Relaxed structures from a DFT study of randomly placed Ir vacancies in IrSi (Pnma); 6.0 per 100 lattice sites, or 12% of the Ir sites

They can include metastable forms, forms that only their symmetry keeps from distorting, and reference structures, such as a clean host or a free molecule. Many lattices were held, and may come from another functional. Learned potentials proposed many of the starting structures, and made any amorphous part.

A periodic cell (88 Ir and 100 Si atoms), relaxed in PBEsol with the lattice free:
188
Lattice="-5.5392 -3.1256 12.5512 -5.5526 12.5832 0.0162 -11.0496 -6.2763 -6.2697" pbc="T T T"
Si -14.936 2.428 -5.816
Ir -10.941 -2.525 -5.087
Ir -11.038 -5.47 -4.917
Ir -13.865 0.788 -4.427
Ir -13.844 4.017 -4.353
Ir -13.819 7.09 -4.392
Si -12.072 -0.847 -3.611
Si -12.108 2.427 -3.535
Si -12.173 8.721 -3.523
Si -12.083 5.581 -3.399
Si -12.166 -3.94 -3.339
Si -17.767 5.602 -3.285
Si -9.934 -2.384 -2.906
Si -15.626 0.757 -2.794
Si -10.103 0.782 -2.799
Si -10.007 3.979 -2.81
Si -10.031 -5.43 -2.709
Si -15.655 4.015 -2.693
Si -9.97 7.171 -2.655
Ir -8.309 -0.802 -1.978
Ir -8.342 2.347 -1.966
Ir -13.85 -0.837 -1.892
Ir -13.893 2.359 -1.879
Ir -8.344 5.467 -1.862
Ir -8.287 -3.844 -1.83
Ir -13.92 5.582 -1.798
Ir -11.088 -0.891 -1.364
Ir -5.561 -0.819 -1.319
Ir -5.556 2.313 -1.334
Ir -11.116 2.408 -1.318
Ir -5.565 5.501 -1.277
Ir -11.105 -3.864 -1.195
Ir -16.646 2.325 -1.24
Ir -11.123 5.574 -1.176
Ir -11.03 8.735 -1.249
Ir -16.773 5.614 -1.124
Si -7.318 7.132 -0.455
Si -12.879 -2.427 -0.413
Si -12.836 0.764 -0.434
Si -7.241 0.781 -0.417
Si -12.896 3.924 -0.376
Si -7.294 3.891 -0.386
Si -7.387 10.239 -0.391
Si -12.823 -5.354 -0.329
Si -7.27 -2.285 -0.317
Si -1.716 0.763 -0.347
Si -18.249 3.865 -0.318
Si -12.878 7.101 -0.272
Si -14.92 -3.874 0.229
Si -9.326 -0.729 0.262
Si -3.807 -0.712 0.34
Si -9.337 2.33 0.28
Si -3.764 2.324 0.302
Si -14.902 -0.737 0.374
Si -14.963 2.272 0.386
Si -9.313 5.447 0.446
Si -3.793 5.434 0.404
Si -14.969 5.444 0.482
Si -9.423 8.764 0.473
Si -9.259 -3.847 0.561
Ir -11.062 0.741 1.236
Ir -16.555 -2.269 1.29
Ir -11.04 -2.188 1.281
Ir -5.506 0.819 1.295
Ir -11.102 3.806 1.263
Ir -5.517 3.794 1.268
Ir -5.583 7.005 1.258
Ir -5.586 10.431 1.331
Ir -11.073 -5.479 1.37
Ir -5.51 -2.2 1.398
Ir -11.106 7.164 1.406
Ir -8.266 0.826 1.793
Ir -19.239 3.738 1.842
Ir -13.925 3.801 1.85
Ir -8.288 3.763 1.847
Ir -8.337 7.15 1.765
Ir -13.825 -5.324 1.916
Ir -13.798 -2.265 1.931
Ir -8.257 -2.068 1.924
Ir -13.837 0.738 1.891
Ir -2.734 3.778 1.899
Ir -13.869 6.969 1.948
Ir -8.312 10.418 1.935
Ir -2.77 0.82 1.98
Si -17.698 5.424 2.645
Si -17.692 -0.549 2.659
Si -17.789 1.963 2.668
Si -12.077 5.449 2.75
Si -6.539 5.412 2.72
Si -12.258 8.743 2.691
Si -6.545 8.691 2.679
Si -12.037 -3.809 2.793
Si -12.092 2.297 2.801
Si -12.187 -0.747 2.905
Si -6.409 -0.658 2.941
Si -6.445 2.32 2.918
Si -15.582 3.783 3.444
Si -10.018 -2.199 3.521
Si -10.023 0.827 3.471
Si -10.066 3.897 3.476
Si -10.113 -5.509 3.632
Si -15.604 -5.431 3.635
Si -15.528 -2.207 3.56
Si -4.442 3.714 3.641
Si -10.044 7.093 3.581
Si -4.309 -2.233 3.74
Si -15.322 0.66 3.662
Si -4.32 1.036 3.812
Ir -8.293 5.419 4.334
Ir -8.381 8.59 4.341
Ir -13.828 -7.203 4.399
Ir -8.245 -3.907 4.427
Ir -8.262 -0.587 4.438
Ir -19.423 2.315 4.385
Ir -8.235 2.399 4.438
Ir -13.821 -3.845 4.504
Ir -13.83 2.361 4.493
Ir -13.837 5.446 4.465
Ir -16.57 -7.215 4.926
Ir -16.638 2.248 4.914
Ir -16.603 5.272 4.912
Ir -11.026 -3.731 5.008
Ir -16.602 -0.687 5.047
Ir -11.115 -0.663 5.045
Ir -11.064 2.34 5.012
Ir -11.03 5.454 4.997
Ir -5.55 5.477 4.991
Ir -16.599 -3.722 5.073
Ir -5.396 -0.689 5.155
Si -12.599 -5.531 5.661
Si -12.596 7.143 5.682
Si -7.208 -2.329 5.822
Si -18.417 -2.271 5.928
Si -12.839 -2.208 5.877
Si -18.335 3.87 5.934
Si -7.204 3.928 5.917
Si -7.238 7.035 5.921
Si -12.908 0.656 5.958
Si -18.417 0.801 5.976
Si -7.18 0.927 5.951
Si -12.805 3.938 5.972
Si -14.799 -7.067 6.642
Si -9.338 8.483 6.561
Si -14.87 -3.959 6.739
Si -9.293 -3.964 6.696
Si -9.232 -0.708 6.67
Si -20.424 2.412 6.65
Si -14.865 2.376 6.72
Si -9.291 2.441 6.669
Si -14.806 5.535 6.669
Si -9.188 5.691 6.712
Si -14.851 -0.555 6.75
Si -3.886 -0.795 6.954
Ir -10.984 -5.601 7.449
Ir -5.47 -2.619 7.453
Ir -11.041 -2.282 7.516
Ir -11.103 0.908 7.549
Ir -11.097 6.963 7.524
Ir -16.64 -2.271 7.574
Ir -16.567 0.969 7.568
Ir -5.495 0.992 7.586
Ir -16.589 3.978 7.6
Ir -11.05 4.021 7.589
Ir -8.255 -2.363 8.096
Ir -13.845 -2.322 8.093
Ir -8.261 0.877 8.178
Ir -13.832 3.981 8.215
Ir -8.286 4.02 8.163
Si -12.103 -3.976 8.887
Si -6.483 -0.812 8.909
Si -12.144 -0.695 8.94
Si -12.168 2.379 9.025
Si -12.228 8.507 8.971
Si -6.521 2.492 9.119
Si -12.299 5.557 9.126
Si -9.921 -5.501 9.72
Si -4.553 -2.492 9.679
Si -10.103 -2.357 9.693
Si -10.038 7.068 9.675
Si -10.069 0.818 9.774
Si -10.119 4.019 9.825
Ir -8.37 -3.87 10.614
Ir -8.301 -0.847 10.644
Ir -8.329 2.413 10.718
Ir -8.392 5.603 10.659
Ir -11.151 8.594 11.259
Ir -11.249 5.645 11.352
Si -7.243 0.767 12.098

A periodic cell (88 Ir and 100 Si atoms), relaxed in PBEsol with the lattice free:
188
Lattice="11.0121 3.2317 6.1938 -0.0154 -12.8922 6.2021 5.5121 -6.4421 -12.41" pbc="T T T"
Ir 5.521 -8.89 -11.167
Ir 8.36 -5.62 -10.568
Si 6.529 -8.848 -8.93
Si 6.574 -5.648 -8.894
Si 6.57 -12.074 -8.794
Ir 8.224 -10.449 -7.998
Ir 8.296 -7.259 -8.048
Ir 5.496 -13.706 -7.454
Ir 5.415 -10.392 -7.466
Ir 11.042 -4.075 -7.501
Ir 5.532 -7.268 -7.436
Ir 11.019 -7.117 -7.439
Ir 5.507 -4.052 -7.438
Si 9.354 -8.866 -6.587
Si 9.253 -5.596 -6.59
Si 9.222 -12.104 -6.523
Si 3.739 -5.659 -6.48
Si 7.268 -16.996 -5.905
Si 12.813 -4.008 -5.901
Si 7.199 -10.423 -5.806
Si 7.325 -7.232 -5.779
Si 7.303 -3.885 -5.782
Si 7.23 -13.705 -5.697
Si 12.749 -7.213 -5.735
Ir 5.561 -18.523 -4.94
Ir 5.498 -15.407 -4.915
Ir 5.462 -12.044 -4.877
Ir 11.08 -8.965 -4.868
Ir 5.481 -5.591 -4.893
Ir 11.021 -5.439 -4.888
Ir 11.006 -12.091 -4.802
Ir 5.525 -8.744 -4.833
Ir 8.241 -15.459 -4.382
Ir 8.251 -5.505 -4.368
Ir 13.776 -5.508 -4.374
Ir 2.745 -2.494 -4.362
Ir 13.806 -2.408 -4.432
Ir 8.217 -11.952 -4.283
Ir 8.3 -8.896 -4.32
Ir 13.865 -8.903 -4.275
Si 4.274 -13.718 -3.682
Si 9.971 -7.195 -3.679
Si 9.806 -13.735 -3.623
Si 15.459 -7.249 -3.576
Si 4.262 -7.1 -3.622
Si 10.023 -16.964 -3.468
Si 4.431 -4.023 -3.503
Si 15.555 -4.014 -3.488
Si 9.875 -3.865 -3.491
Si 4.509 -16.99 -3.43
Si 10.015 -10.483 -3.359
Si 4.502 -10.408 -3.444
Si 6.577 -2.418 -2.836
Si 12.029 -2.39 -2.763
Si 6.44 -15.303 -2.671
Si 12.062 -15.342 -2.714
Si 6.493 -5.531 -2.697
Si 11.983 -5.505 -2.672
Si 6.501 -12.101 -2.598
Si 12.044 -12.115 -2.591
Si 6.555 -8.801 -2.636
Si 12.073 -8.81 -2.55
Ir 8.155 -13.806 -1.878
Ir 13.661 -13.772 -1.944
Ir 2.731 -7.137 -1.883
Ir 13.605 -7.055 -1.913
Ir 8.258 -7.04 -1.903
Ir 2.677 -4.091 -1.898
Ir 8.249 -16.815 -1.771
Ir 2.737 -10.476 -1.755
Ir 13.789 -10.502 -1.755
Ir 8.228 -3.996 -1.779
Ir 13.778 -3.98 -1.82
Ir 8.206 -0.963 -1.81
Ir 8.265 -10.379 -1.681
Ir 5.462 -3.972 -1.254
Ir 11.025 -10.464 -1.157
Ir 5.516 -10.424 -1.202
Ir 11.013 -3.863 -1.178
Ir 5.463 -0.959 -1.222
Ir 10.983 -0.907 -1.18
Si 9.576 -15.175 -0.618
Si 3.964 -12.194 -0.585
Si 9.428 -8.679 -0.546
Si 9.556 -5.643 -0.535
Si 3.748 -15.345 -0.418
Si 14.792 -15.323 -0.431
Si 14.749 -12.168 -0.407
Si 9.227 -12.146 -0.427
Si 3.767 -8.766 -0.432
Si 14.686 -8.771 -0.417
Si 3.799 -5.649 -0.412
Si 3.712 -2.489 -0.367
Si 14.747 -5.565 -0.331
Si 9.321 -2.42 -0.191
Si 6.842 -7.172 -0.06
Si 12.637 -13.753 0.193
Si 7.13 -13.671 0.339
Si 12.627 -7.151 0.264
Si 1.683 -7.174 0.42
Si 1.642 -4.144 0.41
Si 1.788 -0.828 0.406
Si 1.783 -10.476 0.469
Si 7.228 -10.4 0.54
Si 7.256 -4.069 0.473
Si 12.722 -1.016 0.499
Si 7.176 -0.833 0.494
Si 12.733 -10.493 0.553
Si 12.69 -3.762 0.55
Ir 5.591 -15.323 1.18
Ir 10.994 -15.3 1.208
Ir 10.982 -12.317 1.177
Ir 5.421 -12.201 1.23
Ir 5.635 -8.693 1.151
Ir 10.925 -8.651 1.225
Ir 5.591 -5.648 1.194
Ir 10.997 -5.596 1.253
Ir 5.488 -2.554 1.319
Ir 13.744 -12.314 1.836
Ir 13.697 -8.675 1.842
Ir 2.751 -2.547 1.828
Ir 8.213 -12.117 1.881
Ir 2.812 -8.794 1.85
Ir 2.716 -5.643 1.902
Ir 13.753 -5.575 1.851
Ir 8.267 -2.436 1.924
Si 9.969 -10.455 2.519
Si 4.495 -10.46 2.575
Si 9.98 -3.93 2.617
Si 9.956 -0.914 2.612
Si 4.547 -0.795 2.642
Si 9.846 -13.811 2.687
Si 4.401 -13.716 2.661
Si 9.917 -7.144 2.694
Si 4.537 -7.244 2.76
Si 4.496 -4.098 2.792
Si 6.708 -8.792 3.331
Si 12.032 -2.426 3.308
Si 11.947 -12.228 3.425
Si 1.126 -12.148 3.359
Si 6.657 -5.657 3.367
Si 6.683 0.775 3.355
Si 1.001 -8.879 3.508
Si 11.905 -8.796 3.525
Si 12.009 -5.591 3.495
Si 11.957 0.766 3.494
Si 6.451 -12.125 3.555
Si 6.42 -2.447 3.597
Ir 2.712 -13.759 4.32
Ir 2.739 -10.503 4.265
Ir 8.276 -10.458 4.312
Ir 13.788 -10.512 4.344
Ir 8.244 -7.161 4.298
Ir 8.222 -3.991 4.342
Ir 13.736 -13.787 4.378
Ir 2.744 -7.292 4.433
Ir 8.234 -0.884 4.351
Ir 11.032 -10.61 4.852
Ir 5.519 -10.308 4.868
Ir 10.967 -0.967 4.941
Ir 11.008 2.473 4.918
Ir 5.495 -7.249 4.969
Ir 10.992 -7.093 5.003
Ir 5.473 -4.215 5.009
Ir 10.97 -3.951 4.972
Si 3.806 -12.103 5.726
Si 9.291 -12.143 5.741
Si 9.325 -8.845 5.731
Si 3.763 -8.894 5.831
Si 9.259 -5.565 5.85
Si 9.279 0.763 5.769
Si 9.344 -2.422 5.961
Si 7.305 -10.483 6.556
Si 12.746 -10.523 6.596
Si 7.282 -7.242 6.61
Si 7.264 -4.045 6.602
Ir 11.186 -8.896 7.349
Ir 10.926 -12.18 7.449
Ir 5.653 -11.975 7.36
Ir 5.535 -8.892 7.519
Ir 11.039 -5.547 7.492
Ir 8.338 -8.89 7.987
Ir 8.268 -5.619 8.068
Si 9.997 -10.521 8.817
Si 10.061 -7.279 8.839
Si 10.006 -3.978 8.921
Ir 8.266 -10.52 10.466
Ir 10.971 -7.339 11.088

A periodic cell (88 Ir and 100 Si atoms), relaxed in PBEsol with the lattice free:
188
Lattice="5.5304 -9.4842 -6.2582 -11.0469 -9.4694 -0.0118 -5.5347 6.3106 -12.5008" pbc="T T T"
Si -9.21 -10.279 -18.269
Ir -11.003 -11.954 -17.543
Ir -5.479 -5.428 -17.531
Ir -5.488 -8.681 -17.445
Ir -8.265 -8.541 -16.881
Ir -2.719 -5.488 -16.876
Ir -2.711 -2.397 -16.913
Si -6.649 -10.278 -16.108
Si -11.992 -10.359 -15.991
Si -6.509 -7.029 -16.001
Si -0.97 -4.01 -15.99
Si -6.511 -3.95 -15.961
Si -10.057 -5.473 -15.347
Si -4.481 -2.406 -15.265
Si -4.511 0.711 -15.274
Si -9.902 -11.989 -15.2
Si -10.074 -8.677 -15.193
Si -4.392 -5.59 -15.192
Si -4.445 -8.639 -15.122
Ir -8.216 -10.214 -14.372
Ir -8.312 -7.01 -14.376
Ir -13.817 -7.16 -14.337
Ir -2.75 -3.984 -14.319
Ir -8.324 -3.946 -14.344
Ir -8.426 -0.868 -14.343
Ir -2.767 -0.834 -14.267
Ir -11.011 -10.421 -13.77
Ir -0.126 -7.109 -13.782
Ir -11.059 -6.969 -13.801
Ir 0.042 -4.057 -13.765
Ir -11.132 -3.945 -13.794
Ir -5.572 -0.874 -13.752
Ir -5.535 2.317 -13.827
Ir -5.518 -7.082 -13.718
Ir -5.53 -3.965 -13.738
Si -1.797 -8.643 -13.068
Si -7.15 -11.781 -12.995
Si -12.626 -8.706 -12.997
Si -7.208 -8.624 -12.891
Si -1.831 -5.675 -12.946
Si -12.846 -5.505 -12.894
Si -12.762 -2.369 -12.916
Si -7.334 0.793 -12.922
Si -7.279 -5.503 -12.837
Si -7.287 -2.381 -12.809
Si -1.774 -2.423 -12.798
Si -14.92 -3.974 -12.258
Si -9.422 -13.503 -12.088
Si -9.24 -10.316 -12.106
Si -3.913 -10.141 -12.144
Si 1.689 -7.18 -12.143
Si -9.291 -7.057 -12.127
Si -3.744 -4.042 -12.058
Si -9.323 -3.921 -12.139
Si -9.425 -0.805 -12.143
Si -3.762 2.323 -12.087
Si -9.267 2.419 -12.134
Si -3.781 -0.784 -12.025
Si -4.196 -7.637 -11.699
Ir -5.503 -11.804 -11.27
Ir -11.066 -8.683 -11.261
Ir -5.431 0.821 -11.296
Ir -5.495 3.918 -11.301
Ir -0.044 -5.752 -11.209
Ir -5.508 -5.549 -11.197
Ir -11.046 -5.434 -11.225
Ir -11.045 -2.437 -11.21
Ir -0.002 -2.413 -11.18
Ir -5.518 -2.368 -11.137
Si -1.302 -7.774 -10.849
Ir -8.277 -15.035 -10.667
Ir -8.274 -11.999 -10.703
Ir -2.74 -11.655 -10.674
Ir -8.221 -8.657 -10.663
Ir -2.774 -5.857 -10.718
Ir -13.799 -5.502 -10.653
Ir -8.274 -5.452 -10.635
Ir -13.791 -2.548 -10.616
Ir -8.292 -2.358 -10.619
Ir -2.763 -2.408 -10.585
Ir -8.261 0.82 -10.611
Si -6.528 -10.167 -9.884
Si -0.976 -9.99 -9.885
Si -6.519 -7.197 -9.819
Si -12.15 -7.135 -9.834
Si -0.992 -4.114 -9.764
Si -1.082 -0.767 -9.781
Si -6.531 -13.432 -9.744
Si -6.496 -3.975 -9.679
Si -6.535 -0.739 -9.737
Si -6.625 2.373 -9.717
Si -6.59 -16.53 -9.595
Si -12.219 -4.002 -9.574
Si -4.203 -8.463 -9.103
Si -4.43 0.796 -9.127
Si -4.492 -14.965 -8.982
Si -10.072 -11.901 -8.955
Si -4.504 -11.733 -9.004
Si -10.067 -8.668 -9.024
Si 0.994 -5.803 -8.958
Si -4.426 -5.62 -8.98
Si -10.084 -5.508 -9.018
Si -4.415 3.945 -8.971
Si -4.5 -2.377 -8.874
Si -10.105 -2.331 -8.912
Si 1.308 -8.22 -8.658
Ir -8.314 -10.215 -8.157
Ir -2.75 -10.127 -8.216
Ir -8.315 -13.577 -8.108
Ir -2.753 -13.325 -8.138
Ir -8.307 -7.032 -8.117
Ir -2.762 -4.092 -8.128
Ir -8.326 -3.916 -8.062
Ir -8.422 -0.806 -8.147
Ir -2.792 -0.717 -8.111
Ir -2.818 2.296 -8.148
Ir -5.547 -10.048 -7.644
Ir 0.036 -9.974 -7.649
Ir -5.512 -7.157 -7.55
Ir -5.51 -16.549 -7.462
Ir -5.531 -13.379 -7.535
Ir -11.075 -10.225 -7.503
Ir -11.087 -7.092 -7.538
Ir -0.021 -4.137 -7.529
Ir -11.161 -3.979 -7.457
Ir -5.563 -0.657 -7.48
Ir -5.519 -4.066 -7.443
Si -1.701 -8.418 -6.775
Si -1.709 -5.814 -6.755
Si -7.275 -15.137 -6.693
Si -7.332 -11.859 -6.72
Si -1.694 -11.728 -6.696
Si 3.871 -8.638 -6.748
Si -12.842 -5.518 -6.692
Si -1.762 -2.408 -6.674
Si -1.673 -14.955 -6.644
Si -7.327 -8.662 -6.633
Si -7.272 -5.508 -6.58
Si -7.266 -2.294 -6.612
Si -1.748 0.806 -6.566
Si -3.771 -10.178 -6.011
Si 1.787 -10.238 -5.964
Si 1.707 -7.209 -6.038
Si -3.751 -13.356 -5.906
Si -9.317 -10.266 -5.855
Si -3.801 -7.152 -5.928
Si -9.308 -7.05 -5.899
Si 1.753 -4.085 -5.871
Si -3.711 -4.018 -5.845
Si -9.264 -3.88 -5.804
Si -3.823 -0.65 -5.762
Ir -5.515 -11.735 -5.079
Ir 0.024 -5.704 -5.051
Ir -5.491 -15.043 -4.965
Ir 0.031 -8.702 -5.037
Ir -11.035 -5.531 -4.956
Ir 0.001 -2.464 -4.971
Ir -5.51 -2.25 -4.989
Ir -5.53 -8.675 -4.947
Ir -11.022 -8.553 -4.922
Ir -5.502 -5.575 -4.878
Ir -2.726 -11.695 -4.461
Ir -8.292 -11.922 -4.438
Ir -2.749 -8.724 -4.425
Ir -8.297 -8.629 -4.396
Ir -2.747 -5.686 -4.393
Ir 2.803 -5.733 -4.42
Ir -8.262 -5.526 -4.364
Ir -2.768 -2.365 -4.429
Ir -2.748 0.987 -4.289
Si -6.531 -13.418 -3.574
Si -1.044 -4.04 -3.557
Si -1.078 -0.774 -3.645
Si -6.6 -10.269 -3.526
Si -1.008 -7.185 -3.472
Si -6.594 -7.111 -3.467
Si -6.513 -3.869 -3.522
Si -4.566 -2.243 -2.755
Si -10.059 -8.685 -2.671
Si -4.543 -8.656 -2.705
Si 0.987 -2.368 -2.726
Si -4.483 -5.544 -2.646
Ir -8.448 -10.275 -1.943
Ir -2.773 -3.861 -1.88
Ir -2.683 -0.735 -1.903
Ir -8.207 -7.062 -1.781
Ir -5.517 -3.904 -1.262
Si -1.628 -2.295 -0.473
